Relaxed structures: amorphous Ca35Al33Si32 oxynitride with 25% N

A learned potential made each cell by melting and quenching, and DFT then relaxed it at 0 K.

A cell of the glass, with its volume free (Al14Ca15N14O43Si14), relaxed in r2SCAN+rVV10:
100
Lattice="10.7016 0 0 0 10.7016 0 0 0 10.7016" pbc="T T T"
N 2.542 7.065 0.059
N 2.143 9.834 0.102
Si 8.665 2.726 0.264
N 3.291 1.571 0.46
N 10.522 8.224 0.51
O 5.492 6.475 0.606
Si 1.479 8.327 0.785
O 10.03 2.917 1.035
N 3.77 4.23 1.006
Ca 1.015 4.518 1.011
Al 3.817 6.046 1.064
Al 6.539 7.879 1.09
Si 2.243 0.452 1.221
O 7.373 2.494 1.28
Al 9.694 6.812 1.317
N 8.161 10.493 1.275
O 0.708 0.844 1.564
O 5.246 8.923 1.722
Ca 6.878 4.957 1.93
N 7.966 7.147 1.935
Si 7.658 1.055 2.197
O 1.696 8.686 2.337
Ca 10.124 9.689 2.334
O 3.078 0.342 2.644
Ca 4.427 2.401 2.586
O 0.072 6.17 2.593
Al 0.058 1.998 2.761
O 3.531 6.395 2.813
O 6.16 0.838 2.921
O 0.721 3.627 3.14
O 8.75 4.466 3.058
Al 5.417 9.866 3.161
N 8.854 1.629 3.39
Al 7.362 7.563 3.633
Al 10.344 4.933 3.828
O 6.05 6.344 3.787
Ca 1.646 7.398 4.004
O 6.771 9.148 4.029
O 1.128 1.17 4.092
Si 8.436 3.19 4.055
Si 4.484 6.028 4.065
Si 2.821 0.459 4.347
O 6.814 3.292 4.273
O 4.408 4.403 4.354
O 4.282 10.106 4.481
O 3.548 1.929 4.65
O 10.656 8.894 4.599
O 8.585 7.21 4.822
Ca 2.091 3.612 4.919
Ca 6.964 0.645 5.196
O 0.682 5.58 5.221
N 9.441 3.679 5.316
O 3.829 6.748 5.398
Al 5.642 3.754 5.536
Si 9.477 8.379 5.57
Ca 0.176 0.231 5.83
O 2.375 10.567 5.857
N 8.749 9.742 6.236
O 5.76 2.331 6.499
Ca 7.906 6.014 6.599
Ca 4.276 9.15 6.621
O 5.82 5.153 6.676
Si 9.975 3.226 6.845
O 10.021 7.422 6.826
Ca 3.635 1.704 6.944
Al 4.138 5.8 6.934
Al 0.211 5.926 6.895
O 0.943 3.047 6.97
O 3.281 4.219 6.98
O 6.281 10.52 7.18
O 9.349 1.752 7.262
O 6.877 7.98 7.317
Si 7.495 9.465 7.34
N 9.685 4.591 7.833
Al 1.892 4.157 8.084
N 1.402 5.906 8.227
N 3.998 7.041 8.295
Ca 6.695 2.151 8.473
O 0.483 0.032 8.62
Al 9.569 0.665 8.643
O 1.66 8.495 8.605
N 3.444 10.628 8.562
O 8.362 9.991 8.803
O 8.316 6.434 8.945
Si 2.433 7.019 8.965
Ca 9.947 8.154 9.039
Ca 6.155 6.67 9.057
Si 1.942 10.071 9.09
O 4.522 2.703 9.259
Si 9.121 5.12 9.371
O 2.038 3.528 9.694
Al 4.332 0.966 9.767
O 8.688 1.595 9.805
O 5.97 0.502 9.994
O 8.061 4.009 10.055
O 6.675 8.581 10.197
Ca 4.347 8.842 10.326
Al 7.356 10.21 10.395
Si 3.431 3.152 10.489
O 10.002 5.557 10.665

A cell of the glass, with its volume free (Al14Ca15N14O41Si13), relaxed in r2SCAN+rVV10:
97
Lattice="10.8225 0 0 0 10.8225 0 0 0 10.8225" pbc="T T T"
O 2.87 8.673 0.036
Si 7.634 4.102 0.236
Si 7.219 8.257 0.244
O 3.334 2.895 0.391
O 3.828 5.679 0.415
Si 3.107 1.324 0.794
N 6.075 4 0.833
Al 5.558 5.763 0.848
O 1.506 1.073 1.018
N 0.381 6.257 1.099
O 9.041 0.288 1.449
O 10.653 3.145 1.377
O 8.568 4.845 1.419
Ca 5.318 10.411 1.524
Al 10.318 4.782 1.858
Ca 2.527 7.236 1.894
O 7.187 8.493 1.862
Ca 9.719 8.106 1.958
O 3.871 1.236 2.234
Al 0.977 2.213 2.258
Ca 4.363 3.627 2.364
O 5.798 6.141 2.592
O 4.497 8.583 2.813
Si 8.359 0.47 2.876
O 2.17 3.326 2.935
Al 6.075 7.786 3.085
N 6.678 0.293 3.24
Ca 7.229 4.472 3.395
O 1.973 9.097 3.444
O 9.13 9.86 3.62
O 0.39 1.555 3.801
N 8.419 2.027 3.754
N 10.522 4.638 3.866
O 2.598 5.888 4.054
O 9.433 7.338 4.117
Si 3.483 9.103 4.051
N 5.606 2.97 4.241
Al 1.689 4.416 4.231
Si 6.739 1.737 4.306
Ca 3.315 1.722 4.358
Al 9.991 2.762 4.356
N 6.837 8.468 4.646
Si 8.514 8.688 4.643
Ca 0.385 10.155 4.72
Al 5.985 10.222 4.782
N 4.136 10.453 4.825
Si 9.757 5.825 4.953
O 8.242 5.386 5.326
O 3.635 8.02 5.27
O 2.471 3.601 5.632
Al 3.392 6.335 5.592
N 6.659 0.788 5.789
O 9.175 9.141 6.029
O 10.105 2.926 6.111
O 4.971 5.775 6.059
O 10.747 6.131 6.2
Ca 4.847 3.691 6.482
Ca 6.776 6.84 6.506
O 0.403 0.559 6.679
O 1.107 8.837 6.702
Ca 3.337 9.584 6.845
O 2.452 6.337 7.138
Si 10.244 1.734 7.205
Si 7.06 1.355 7.286
Al 0.895 7.168 7.272
O 8.692 1.298 7.553
O 6.651 2.89 7.633
Ca 1.632 4.015 7.654
Al 8.686 8.945 7.691
O 6.935 9.058 7.731
Al 0.624 10.08 7.88
O 8.643 7.167 7.96
Ca 8.699 3.733 8.287
O 6.251 0.562 8.514
O 10.797 2.449 8.538
O 3.913 3.855 8.699
N 4.461 9.157 8.757
Si 6.003 9.776 8.844
N 9.891 9.858 8.76
O 2.084 10.322 8.79
N 0.716 7.312 9.18
Ca 3.419 7.041 9.294
Al 8.64 6.36 9.501
O 9.997 5.215 9.588
O 7.469 5.104 9.69
Al 10.253 8.448 9.738
Ca 5.49 2.429 9.754
O 1.716 4.933 9.782
Si 3.299 9.88 9.839
Si 0.509 5.94 10.235
O 8.166 2.75 10.341
Al 3.243 4.292 10.252
O 6.666 9.648 10.375
N 3.998 0.419 10.535
Ca 10.017 1.494 10.651
O 6.096 7.141 10.72
N 8.805 7.802 10.664

A cell of the glass, with its volume free (Al14Ca15N14O43Si14), relaxed in r2SCAN+rVV10:
100
Lattice="10.8503 0 0 0 10.8503 0 0 0 10.8503" pbc="T T T"
Ca 0.499 5.052 0.079
O 0.443 7.725 0.372
N 4.31 10.46 0.415
O 9.486 10.142 0.589
Ca 8.076 1.385 0.671
Si 1.555 1.699 0.655
Al 8.323 8.806 0.949
O 1.143 3.251 1.019
Ca 5.093 6.651 1.19
O 5.682 1.94 1.379
N 6.545 9.091 1.387
O 5.355 4.48 1.495
Si 4.478 0.829 1.605
O 3.006 1.578 1.63
O 2.634 8.417 1.593
O 0.453 1.106 1.911
Al 4.246 9.24 2.036
Ca 0.426 9.552 1.975
Ca 2.925 3.958 2.241
O 7.198 6.524 2.258
Si 5.867 3.255 2.462
O 9.151 8.307 2.483
N 7.53 3.505 2.849
O 7.762 0.598 2.856
Al 6.617 10.092 2.939
N 4.768 10.739 3.02
O 4.375 7.795 3.091
Si 0.542 1.669 3.429
O 2.152 5.763 3.419
Al 2.634 7.514 3.391
Si 7.896 7.664 3.357
Al 7.373 5.226 3.49
Al 8.213 2.029 3.779
N 4.861 3.054 3.823
O 1.643 2.747 3.93
O 1.213 8.524 3.882
O 9.969 2.21 3.993
O 1.002 0.311 4.218
N 7.037 8.811 4.227
O 8.558 6.357 4.262
Ca 3.46 1.316 4.533
O 5.899 5.44 4.451
Ca 10.482 7.222 5.006
Si 5.095 4.167 5.113
Si 2.345 5.644 5.121
Al 1.331 9.747 5.131
O 2.873 7.177 5.256
Ca 5.185 7.578 5.304
O 7.631 1.807 5.383
O 3.525 4.591 5.528
O 0.861 5.337 5.756
Ca 6.763 10.584 5.819
Ca 0.28 3.105 5.866
O 2.685 10.261 6.109
O 4.765 0.933 6.35
O 0.074 9.455 6.315
N 5.955 3.854 6.648
Al 7.477 2.734 6.819
O 9.361 7.544 7.001
O 5.969 6.572 7.09
Si 4.064 10.49 7.056
N 5.003 9.143 7.225
O 9.143 3.224 7.334
N 8.291 9.979 7.339
O 1.516 2.048 7.424
Si 9.681 9.095 7.38
Ca 9.629 5.453 7.6
Si 6.14 5.166 7.794
Ca 1.269 10.678 7.924
O 3.517 6.521 8.086
O 6.987 1.739 8.176
Ca 7.141 8.027 8.229
Ca 4.751 2.329 8.253
O 3.502 0.306 8.486
O 2.849 4.077 8.466
Al 4.113 8.104 8.525
Al 7.974 0.347 8.616
O 7.583 5.272 8.555
Si 1.733 2.936 8.759
N 10.407 9.191 9.021
Al 9.549 2.782 9.08
O 0.292 3.619 9.096
O 5.157 4.827 9.168
Si 3.521 5.404 9.225
N 9.59 0.987 9.326
O 10.575 6.322 9.264
N 2.651 8.764 9.425
O 5.436 8.029 9.843
Si 10.249 7.724 9.939
O 2.428 2.184 10.034
O 7.067 10.555 9.954
Al 2.924 10.405 10.059
Si 10.394 10.599 10.122
O 8.741 3.394 10.504
O 8.671 7.659 10.485
N 1.17 0.148 10.603
Al 5.831 9.576 10.639
N 2.902 5.895 10.741
Ca 7.365 4.979 10.781
Al 2.227 7.655 10.791

A cell of the glass, with its volume free (Al15Ca15N15O43Si14), relaxed in r2SCAN+rVV10:
102
Lattice="10.9204 0 0 0 10.9204 0 0 0 10.9204" pbc="T T T"
O 2.928 4.117 0.057
O 6.425 4.93 0.093
O 1.087 1.655 0.172
Si 0.5 8.189 0.403
Al 8.106 7.713 0.485
Ca 3.273 1.521 0.579
Ca 3.018 6.389 0.561
N 9.178 4.326 0.734
Ca 6.761 0.124 0.827
N 9.785 8.435 0.967
O 4.055 8.491 1.043
O 9.99 0.203 1.113
Si 7.681 4.987 1.135
O 7.815 1.845 1.512
O 7.658 6.525 1.699
N 1.548 8.056 1.721
Si 9.585 9.795 1.959
Si 2.893 9.004 2.103
O 0.783 3.811 2.305
Al 10.016 4.262 2.326
O 7.996 9.73 2.283
Ca 0.65 1.245 2.513
O 4.402 1.852 2.458
O 7.15 4.156 2.539
N 2.81 10.654 2.491
O 3.815 5.923 2.61
O 5.556 10.456 2.615
Si 7.779 2.619 2.878
Ca 4.612 3.904 3.086
Si 4.278 0.406 3.188
O 10.487 9.871 3.288
O 9.354 2.862 3.478
Al 6.76 9.62 3.528
Ca 10.77 7.573 3.701
O 3.345 8.337 3.68
N 10.016 5.298 3.83
Al 1.112 4.636 3.942
Si 3.198 6.668 3.875
O 6.976 2.091 4.147
Ca 7.318 6.024 4.136
O 1.65 6.295 4.122
O 2.621 3.717 4.3
N 6.276 8.121 4.432
O 0.964 1.052 4.699
N 4.36 0.236 4.881
Si 9.707 4.019 4.928
Ca 2.127 10.037 4.92
O 5.694 4.498 4.981
O 7.687 10.136 4.974
Al 1.762 2.485 5.273
O 3.964 6.576 5.312
Ca 9.999 10.65 5.302
Al 4.682 8.224 5.355
Al 6.75 3.237 5.481
O 8.578 7.415 5.468
N 0.356 3.763 5.654
Si 7.395 8.619 5.763
O 0.201 8.663 5.826
N 8.358 4.015 5.929
Si 4.434 1.218 6.223
N 3.076 2.146 6.485
O 5.794 2.167 6.528
Ca 4.011 4.566 6.452
O 3.388 8.935 6.512
Al 9.813 7.87 6.752
O 5.962 8.71 6.795
Ca 7.258 0.415 6.887
O 9.348 1.062 6.897
O 8.41 9.128 7.067
Al 0.381 4.341 7.512
O 4.737 0.252 7.659
Al 8.79 4.427 7.696
N 10.108 5.863 7.748
Al 4.608 9.378 7.684
O 0.914 1.029 8.021
Si 10.262 1.549 8.113
Al 2.265 2.119 8.068
N 10.066 3.208 8.444
N 1.933 3.954 8.408
O 10.401 8.325 8.41
Ca 1.708 8.67 8.385
O 7.407 4.268 8.699
N 4.649 4.748 8.834
O 7.027 0.431 9.142
Si 10.2 6.852 9.197
O 4.108 8.681 9.178
Ca 8.503 9.559 9.213
Al 5.344 1.11 9.268
O 3.59 2.147 9.271
Si 3.327 3.915 9.415
O 9.795 0.666 9.458
Si 6.046 4.205 9.576
O 8.702 7.046 9.861
O 5.972 2.614 10.035
Ca 8.349 2.456 10.224
N 0.648 6.818 10.251
O 0.899 9.607 10.423
O 4.794 0.012 10.584
Al 0.15 0.282 10.625
Al 4.976 9.144 10.636
Ca 0.585 3.923 10.699
O 6.761 8.804 10.816

A cell of the glass, with its volume free (Al14Ca15N14O43Si14), relaxed in r2SCAN+rVV10:
100
Lattice="10.9947 0 0 0 10.9947 0 0 0 10.9947" pbc="T T T"
O 2.041 2.641 0.031
N 10.17 1.235 0.142
Al 6.976 10.323 0.192
Si 6.489 2.558 0.561
O 6.338 0.899 0.673
O 9.747 7.124 0.712
N 8.045 3.091 0.805
O 10.479 9.716 0.849
Si 0.011 8.157 0.853
Ca 2.946 8.676 1.216
O 1.135 4.782 1.326
Ca 5.105 5.751 1.427
O 3.12 10.975 1.498
Ca 0.981 1.137 1.551
O 5.423 3.212 1.616
O 7.356 9.676 1.709
O 7.284 5.653 1.969
Al 8.889 6.462 2.103
O 0.851 7.949 2.217
Al 8.088 4.074 2.31
Si 0.294 4.485 2.706
N 9.675 4.91 2.749
O 5.584 7.691 2.948
Al 7.083 8.648 3.031
Si 3.445 0.017 3.15
Ca 7.169 0.522 3.095
O 0.567 2.9 3.115
N 3.188 6.659 3.389
O 8.435 7.579 3.368
O 4.904 0.679 3.501
Al 1.318 7.16 3.72
N 3.411 9.392 3.687
N 2.094 0.862 3.811
Ca 4.962 2.865 3.831
O 7.289 3.646 3.878
O 0.996 5.359 3.901
Si 4.2 7.931 3.895
Si 1.654 2.392 4.331
O 2.874 3.505 4.271
Ca 6.7 6.057 4.414
O 7.089 9.68 4.416
Al 2.993 5.253 4.628
O 8.422 1.446 4.753
N 0.357 7.848 5.116
Si 7.643 2.77 5.287
Ca 1.545 10.012 5.294
Ca 9.931 5.42 5.408
O 4.835 7.782 5.441
Ca 8.934 8.695 5.421
N 4.888 5.024 5.498
O 0.925 2.582 5.776
Ca 5.434 10.06 5.878
N 6.108 2.454 6.007
O 8.01 6.625 6.082
N 2.507 6.038 6.222
Ca 10.016 1.557 6.363
N 8.724 3.565 6.354
O 10.439 10.338 6.462
Si 5.385 3.87 6.635
Al 4.193 6.511 6.552
Al 1.041 7.021 6.578
O 2.914 10.758 6.815
O 0.123 5.726 7.33
Ca 1.834 4.126 7.394
O 7.165 10.36 7.421
Al 7.504 6.287 7.71
O 4.197 3.601 7.804
N 6.549 4.544 7.846
Si 10.466 9.475 7.807
Si 8.229 3.923 7.932
O 0.919 8.469 7.854
O 4.53 9.142 7.936
O 9.171 8.532 8.001
Ca 6.496 1.278 8.221
Si 3.614 10.457 8.211
O 4.274 6.602 8.332
O 8.741 5.343 8.589
O 6.782 7.582 8.589
Al 7.571 9.245 8.694
O 4.435 0.69 8.833
O 8.566 2.65 8.909
Al 5.269 4.095 9.163
Al 5.145 8.093 9.229
N 10.934 10.218 9.247
Si 1.256 9.13 9.431
Ca 10.597 6.159 9.463
O 2.641 9.954 9.491
O 1.921 5.125 9.779
Al 3.421 6.122 9.827
O 5.889 2.708 10.022
O 6.12 9.417 10.011
O 8.422 10.276 10.099
O 10.709 3.932 10.297
O 4.52 4.925 10.455
Al 9.38 2.72 10.57
N 1.123 7.945 10.577
Si 9.971 10.717 10.596
O 4.164 7.501 10.698
Ca 3.93 1.401 10.872
Si 1.256 4.025 10.863

A cell of the glass, with its volume free (Al14Ca15N14O43Si14), relaxed in r2SCAN+rVV10:
100
Lattice="10.9057 0 0 0 10.9057 0 0 0 10.9057" pbc="T T T"
O 4.349 7.551 0.022
Al 5.157 9.099 0.043
O 2.458 3.331 0.105
Si 9.698 6.436 0.164
Al 0.47 10.353 0.243
O 8.167 0.394 0.284
O 9.386 4.824 0.485
Al 5.835 3.463 0.552
N 5.936 5.347 0.56
O 4.992 10.773 0.748
Ca 3.191 1.111 0.911
N 7.462 2.829 1.114
O 3.322 5.589 1.153
Ca 8.279 9.072 1.183
O 1.04 0.821 1.259
Ca 0.07 2.917 1.251
Si 2.957 4.034 1.536
O 9.356 7.073 1.647
Ca 1.068 7.755 1.65
O 10.48 9.65 1.579
Si 8.021 1.248 1.728
O 4.399 3.232 1.756
O 5.915 8.867 1.895
Si 5.483 10.442 2.341
N 9.515 1.358 2.496
Ca 8.248 5.211 2.595
Ca 4.718 7.059 2.584
O 3.028 8.317 2.555
Al 0.056 0.189 2.71
N 6.803 0.513 2.693
N 1.879 3.823 2.768
O 10.161 4.249 3.204
Ca 5.746 2.469 3.318
N 4.07 10.732 3.303
O 0.873 6.397 3.479
O 1.261 9.956 3.496
Si 0.735 4.807 3.582
Si 2.858 9.512 3.632
Ca 9.144 2.619 4.381
O 0.483 1.333 4.513
N 6.857 4.137 4.488
O 4.434 6.284 4.668
Ca 2.422 2.569 4.849
Ca 0.045 8.034 4.847
O 4.566 2.41 5.202
O 0.942 4.327 5.211
Al 5.989 5.627 5.21
N 2.942 8.842 5.245
O 9.011 8.877 5.325
O 7.258 6.824 5.351
Ca 5.04 0.098 5.54
O 6.31 9.317 5.481
Al 3.354 7.139 5.781
Si 7.548 8.386 5.787
Al 5.909 3.268 5.938
Si 0.069 0.805 5.981
O 9.321 0.844 6.021
O 10.078 6.145 6.131
O 0.477 10.136 6.265
O 6.861 1.835 6.351
Si 0.542 5.379 6.427
O 1.744 6.495 6.452
Al 2.179 9.73 6.585
O 2.956 0.42 6.789
N 5.675 4.807 6.908
Si 8.27 1.616 7.121
O 9.07 3.091 7.157
Ca 8.214 5.349 7.19
N 0.673 1.743 7.283
O 4.086 7.026 7.378
O 7.809 8.286 7.459
Ca 9.526 9.724 7.598
Si 2.222 1.41 7.889
O 0.46 4.623 7.888
Si 4.941 5.823 8.023
O 3.017 2.779 8.102
Al 10.559 3.034 8.226
O 2.064 8.994 8.197
N 8.145 0.623 8.418
Ca 1.859 6.645 8.873
O 6.196 6.572 8.86
Al 7.309 7.981 9.063
O 2.292 0.569 9.32
O 7.588 4.194 9.371
N 3.943 5.258 9.37
Si 2.697 9.853 9.432
O 4.292 9.794 9.461
Al 3.593 3.45 9.575
Ca 6.206 0.565 9.721
O 10.401 10.38 9.715
Al 9.266 0.807 9.825
N 10.008 2.491 9.916
N 8.489 6.945 9.988
Al 7.156 5.681 10.125
O 4.996 2.564 10.172
O 6.731 9.168 10.156
Al 8.601 3.449 10.575
O 0.337 6.685 10.621
O 1.959 9.426 10.816
Si 4.453 5.959 10.863
